Relaxed structures: P21/m PbTi3O7(101) on R-3m RbYS2(11-20)

2 cells of PbTi3O7(101) on 2 of RbYS2(11-20), with [010] along [1-10-1]; the film is strained by +4.7% and +0.3% in the plane and −1.5% along its normal. The learned potential PET-MAD placed the film on the substrate, for up to three pairs of terminations. DFT then relaxed up to 6 Å on each side of the interface, with the rest of the substrate held and the rest of the film rigid, and the same atoms of each slab alone.

The interface (112 O, 16 Pb, 18 Rb, 36 S, 48 Ti and 18 Y atoms), relaxed in r2SCAN+rVV10:
248
Lattice="2.3368 7.6166 0 -11.6841 7.6166 0 0 0 53.76" pbc="T T F"
Rb 0.001 0.002 7.2
Rb -4.673 7.618 7.2
S -7.185 5.217 7.48
S -0.175 5.217 7.48
S -9.168 10.022 7.479
S -2.158 10.022 7.479
Y -2.335 3.812 7.894
Y -7.009 11.429 7.894
Y -5.841 3.811 9.398
Y 1.169 3.811 9.398
Rb -8.178 7.618 9.445
Rb -1.167 7.618 9.445
S -1.116 2.254 9.583
S -3.556 5.367 9.582
S -5.79 9.87 9.583
S -8.23 12.984 9.582
Y -2.336 3.81 11.636
S -7.018 5.258 11.555
S -0.008 5.258 11.555
Rb -11.681 7.616 11.592
Rb -4.67 7.616 11.592
S -9.337 9.976 11.554
S -2.327 9.976 11.554
Y -7.01 11.426 11.636
S -1.168 2.332 13.592
Y -5.842 3.808 13.592
Y 1.168 3.808 13.592
S -3.505 5.285 13.592
Rb -8.179 7.617 13.592
Rb -1.168 7.617 13.592
S -5.842 9.949 13.592
S -8.179 12.901 13.592
Rb 0 0 15.616
Y -2.337 3.808 15.616
S -7.011 5.285 15.616
S 0 5.285 15.616
Rb -4.674 7.617 15.616
S -9.347 9.949 15.616
S -2.337 9.949 15.616
Y -7.011 11.425 15.616
S -1.168 2.332 17.64
Y -5.842 3.808 17.64
Y 1.168 3.808 17.64
S -3.505 5.285 17.64
Rb -8.179 7.617 17.64
Rb -1.168 7.617 17.64
S -5.842 9.949 17.64
S -8.179 12.901 17.64
Y -2.352 3.797 19.65
S -7.029 5.288 19.645
Rb -4.659 7.623 19.633
Y -6.999 11.436 19.587
Rb -0.044 0.032 19.669
S 0.02 5.285 19.704
S -2.348 9.934 19.676
S -9.329 9.95 19.678
S -3.581 5.317 21.535
S -5.847 9.922 21.644
S -8.181 12.955 21.648
S -1.12 2.386 21.684
Y -5.837 3.841 21.73
Rb -8.17 7.613 21.748
Y -10.499 11.423 21.705
Rb -1.178 7.581 22.075
Y -6.944 11.481 23.397
Y -2.361 4.006 23.592
S -7.15 5.242 23.702
S -2.326 10.065 23.712
Rb -11.603 7.775 23.829
S 0.255 5.165 23.87
Rb -4.891 7.558 23.852
S -9.118 9.972 23.856
O -2.488 6.122 24.317
O -1.911 2.122 24.928
Pb 0.848 3.297 25.754
Ti -3.359 2.202 25.89
O -3.234 4.22 25.939
Ti -2.428 6.179 26.039
O -1.999 8.087 26.159
O -4.134 6.655 26.534
O -10.775 8.219 26.658
O -9.408 12.54 26.655
O -5.552 9.089 26.793
O -2.96 10.433 26.757
Ti -4.92 4.674 26.883
Ti -3.695 8.698 26.942
O -6.652 5.309 27.023
Pb 1.304 6.981 27.04
O -1.112 5.65 27.483
O -2.397 1.879 27.59
O -8.032 7.711 27.711
O -6.827 11.54 27.672
Ti -7.055 9.466 27.794
Ti -8.193 5.729 27.903
O -8.96 10.073 27.966
Ti -9.86 8.317 28.159
Ti -8.565 12.1 28.199
O -7.747 13.854 28.324
O -4.311 4.678 28.534
O -3.324 8.418 28.619
O -0.105 1.144 29.129
O 1.101 5.126 29.147
Ti -0.738 5.503 29.216
Ti -1.887 1.769 29.255
O -6.487 9.342 29.461
O -7.619 5.524 29.564
O -1.507 3.721 29.712
O -0.355 7.542 29.695
Pb -5.499 6.932 29.876
Pb -4.347 10.735 29.898
O -2.514 6.141 29.973
O -1.386 9.959 29.993
Ti -3.46 4.172 30.149
Ti -2.264 7.976 30.16
O -9.54 8.226 30.187
O -8.409 11.861 30.174
O -5.021 4.742 31
O -3.85 8.545 31.026
Ti -11.126 8.519 31.061
Ti -9.958 12.327 31.061
O 0.865 3.036 31.224
O 2.033 6.845 31.224
Pb -8.903 5.879 31.42
Pb -7.735 9.687 31.42
O -1.348 1.607 31.455
O -0.18 5.415 31.455
O -6.845 7.379 31.73
O -5.677 11.188 31.73
Ti -0.968 3.525 31.886
Ti 0.2 7.333 31.886
O -2.801 4.125 32.04
O -1.632 7.934 32.04
O -10.174 8.376 32.745
O -9.005 12.184 32.745
Ti -4.577 4.662 32.914
O -4.308 6.622 32.94
Ti -3.409 8.47 32.914
O -3.139 10.43 32.94
O -6.404 5.179 33.4
Ti -6.122 7.192 33.429
O -5.236 8.987 33.4
Ti -4.954 11.001 33.429
O -0.534 3.44 33.596
O 0.634 7.248 33.596
O -7.902 7.69 34.301
O -6.734 11.498 34.301
Ti -9.743 8.288 34.454
Ti -8.575 12.096 34.454
O -3.866 4.424 34.612
O -2.698 8.232 34.612
Pb -2.971 2.14 34.922
Pb -1.802 5.948 34.922
O -9.36 10.207 34.883
O -8.192 14.016 34.883
O 0.115 1.161 35.118
O 1.284 4.969 35.118
Ti 0.414 3.279 35.278
Ti 1.583 7.088 35.278
O -5.689 7.063 35.366
O -4.52 10.871 35.366
O -1.173 3.591 36.129
O -0.004 7.399 36.129
Ti -7.279 7.379 36.213
Ti -6.11 11.187 36.213
O -8.141 5.705 36.376
O -6.972 9.513 36.376
Pb -5.056 4.739 36.572
O -9.185 8.083 36.607
Pb -3.888 8.547 36.572
O -8.017 11.892 36.607
O -2.998 6.239 36.883
O -1.83 10.048 36.883
Ti -8.805 10.002 37.039
Ti -7.637 13.81 37.039
O -10.638 10.602 37.192
O -9.469 14.41 37.192
O -6.327 7.236 37.897
O -5.158 11.044 37.897
O -1.629 1.674 38.093
Ti -0.73 3.522 38.066
O -0.46 5.482 38.093
Ti 0.438 7.33 38.066
Ti -3.443 2.244 38.582
O -2.557 4.039 38.552
Ti -2.275 6.052 38.582
O -1.389 7.847 38.552
O -8.371 9.916 38.748
O -7.203 13.725 38.748
O -4.055 6.55 39.454
O -2.887 10.358 39.454
Ti -5.896 7.148 39.606
Ti -4.728 10.956 39.606
O -0.019 3.284 39.765
O 1.149 7.092 39.765
O -6.681 5.259 40.035
O -5.513 9.068 40.035
Pb -10.808 8.617 40.074
Pb -9.639 12.425 40.074
O -7.722 7.637 40.271
O -6.553 11.446 40.271
Ti -8.591 5.948 40.43
Ti -7.423 9.756 40.43
O -3.01 2.115 40.518
O -1.842 5.923 40.518
O -8.958 10.125 41.329
O -7.789 13.934 41.329
Ti -3.455 6.249 41.375
Ti -2.287 10.057 41.375
O -4.284 4.585 41.52
O -3.116 8.393 41.52
Pb -1.336 3.618 41.648
Pb -0.167 7.426 41.648
O -5.343 6.951 41.759
O -4.175 10.759 41.759
O -0.344 1.341 41.985
O 0.824 5.149 41.985
Ti -6.187 5.105 42.153
Ti -5.018 8.913 42.153
O -7.921 5.641 42.322
O -6.753 9.45 42.322
O -2.439 6.106 42.994
O -1.271 9.915 42.994
O -9.548 8.206 43.406
Ti -8.588 10.071 43.386
O -8.38 12.014 43.406
Ti -7.419 13.88 43.386
Ti 0.241 1.155 43.658
Ti 1.409 4.963 43.658
O -10.449 10.567 43.831
O -9.281 14.375 43.831
O -5.776 4.917 43.909
O -4.607 8.726 43.909
O -1.296 1.607 44.584
O -0.128 5.416 44.584
Ti -3.084 2.18 44.675
Ti -1.916 5.988 44.675
O -8.814 5.943 44.853
O -7.646 9.751 44.853
O -2.746 4.074 45.092
O -1.577 7.883 45.092
Ti -4.634 4.748 45.403
Pb -6.565 7.869 45.385
Ti -3.465 8.556 45.403
Pb -5.397 11.678 45.385
O -3.689 6.443 45.454
O -2.521 10.251 45.454
O -5.903 4.968 46.565
O -4.735 8.776 46.565

The strained slab of P21/m PbTi3O7(101) alone (112 O, 16 Pb and 48 Ti atoms), relaxed in r2SCAN+rVV10:
176
Lattice="2.3368 7.6166 0 -11.6841 7.6166 0 0 0 35.84" pbc="T T F"
O -2.132 1.931 7.094
O -0.964 5.739 7.094
O -3.162 4.257 8.23
O -1.993 8.065 8.23
Pb -0.277 2.801 8.287
Ti -2.213 5.955 8.266
Pb 0.892 6.61 8.287
Ti -1.044 9.763 8.266
O -4.097 6.627 8.592
O -2.928 10.435 8.592
O -10.913 8.533 8.832
O -9.744 12.342 8.832
Ti -4.93 4.702 8.999
Ti -3.762 8.51 8.999
O -6.717 5.276 9.09
O -5.548 9.084 9.09
O -2.219 1.961 9.75
O -1.051 5.769 9.75
O -8.101 7.721 9.827
O -6.933 11.53 9.827
Ti -8.274 5.697 10
Ti -7.106 9.505 10
Ti -9.95 8.21 10.293
O -8.991 10.078 10.268
Ti -8.781 12.019 10.293
O -7.823 13.886 10.268
O -4.408 4.617 10.687
O -3.239 8.426 10.687
O -0.099 1.228 11.354
O 1.069 5.036 11.354
Ti -1.852 1.724 11.514
Ti -0.683 5.532 11.514
O -7.682 5.529 11.671
O -6.514 9.338 11.671
O -1.504 3.74 11.906
O -0.336 7.548 11.906
Pb -5.568 6.926 12.015
Pb -4.4 10.734 12.015
O -2.542 6.149 12.143
O -1.374 9.957 12.143
Ti -3.476 4.185 12.303
Ti -2.307 7.994 12.303
O -9.577 8.146 12.332
O -8.409 11.954 12.332
O -5.022 4.745 13.169
Ti -11.121 8.52 13.234
O -3.854 8.553 13.169
Ti -9.952 12.329 13.234
O 0.87 3.038 13.397
O 2.038 6.846 13.397
O -1.343 1.609 13.628
O -0.175 5.417 13.628
Pb -8.898 5.88 13.593
Pb -7.729 9.689 13.593
O -6.84 7.381 13.903
O -5.672 11.189 13.903
Ti -0.963 3.527 14.059
Ti 0.206 7.335 14.059
O -2.795 4.127 14.213
O -1.627 7.935 14.213
O -10.168 8.378 14.918
O -9 12.186 14.918
Ti -4.572 4.663 15.087
O -4.302 6.624 15.113
Ti -3.403 8.472 15.087
O -3.134 10.432 15.113
O -6.399 5.181 15.573
Ti -6.117 7.194 15.602
O -5.23 8.989 15.573
Ti -4.948 11.002 15.602
O -0.529 3.442 15.769
O 0.64 7.25 15.769
O -7.897 7.692 16.474
O -6.728 11.5 16.474
Ti -9.738 8.29 16.627
Ti -8.569 12.098 16.627
O -3.861 4.426 16.785
O -2.692 8.234 16.785
Pb -2.965 2.142 17.095
Pb -1.797 5.95 17.095
O -9.355 10.209 17.056
O -8.186 14.018 17.056
O 0.121 1.162 17.291
O 1.289 4.971 17.291
Ti 0.419 3.281 17.451
O -5.683 7.065 17.539
Ti 1.588 7.089 17.451
O -4.515 10.873 17.539
O -1.167 3.592 18.302
O 0.001 7.401 18.302
Ti -7.273 7.38 18.387
Ti -6.105 11.189 18.387
O -8.135 5.707 18.549
O -6.967 9.515 18.549
Pb -5.051 4.74 18.745
Pb -3.882 8.549 18.745
O -9.18 8.085 18.781
O -8.012 11.893 18.781
O -2.993 6.241 19.056
O -1.824 10.049 19.056
Ti -8.8 10.004 19.212
Ti -7.631 13.812 19.212
O -10.632 10.604 19.365
O -9.464 14.412 19.365
O -6.321 7.238 20.07
O -5.153 11.046 20.07
Ti -0.725 3.523 20.239
Ti 0.444 7.332 20.239
O -1.623 1.675 20.266
O -0.455 5.484 20.266
O -2.552 4.041 20.725
O -1.383 7.849 20.725
Ti -3.438 2.246 20.755
Ti -2.269 6.054 20.755
O -8.366 9.918 20.921
O -7.197 13.727 20.921
O -4.05 6.552 21.627
O -2.881 10.36 21.627
Ti -5.891 7.15 21.779
Ti -4.722 10.958 21.779
O -0.014 3.286 21.938
O 1.155 7.094 21.938
O -6.676 5.261 22.208
Pb -10.802 8.618 22.247
O -5.508 9.069 22.208
Pb -9.634 12.427 22.247
O -7.716 7.639 22.444
O -6.548 11.447 22.444
Ti -8.586 5.949 22.603
Ti -7.418 9.758 22.603
O -3.005 2.116 22.691
O -1.836 5.925 22.691
Ti -3.45 6.251 23.548
O -8.952 10.127 23.502
Ti -2.282 10.059 23.548
O -7.784 13.935 23.502
O -4.279 4.587 23.693
O -3.11 8.395 23.693
Pb -1.33 3.619 23.821
Pb -0.162 7.428 23.821
O -5.338 6.953 23.932
O -4.17 10.761 23.932
O -0.339 1.342 24.158
O 0.829 5.151 24.158
Ti -6.181 5.107 24.326
Ti -5.013 8.915 24.326
O -7.916 5.643 24.495
O -6.747 9.451 24.495
O -2.434 6.108 25.167
O -1.265 9.916 25.167
O -9.543 8.208 25.579
Ti -8.582 10.073 25.559
O -8.374 12.016 25.579
Ti -7.414 13.881 25.559
Ti 0.246 1.157 25.831
Ti 1.415 4.965 25.831
O -10.444 10.569 26.004
O -9.276 14.377 26.004
O -5.77 4.919 26.082
O -4.602 8.727 26.082
O -1.291 1.609 26.757
Ti -3.079 2.182 26.848
O -0.123 5.417 26.757
Ti -1.91 5.99 26.848
O -8.809 5.944 27.026
O -7.64 9.753 27.026
O -2.74 4.076 27.265
O -1.572 7.884 27.265
Ti -4.628 4.75 27.576
O -3.684 6.444 27.627
Pb -6.56 7.871 27.558
Ti -3.46 8.558 27.576
O -2.515 10.253 27.627
Pb -5.391 11.679 27.558
O -5.898 4.97 28.738
O -4.73 8.778 28.738
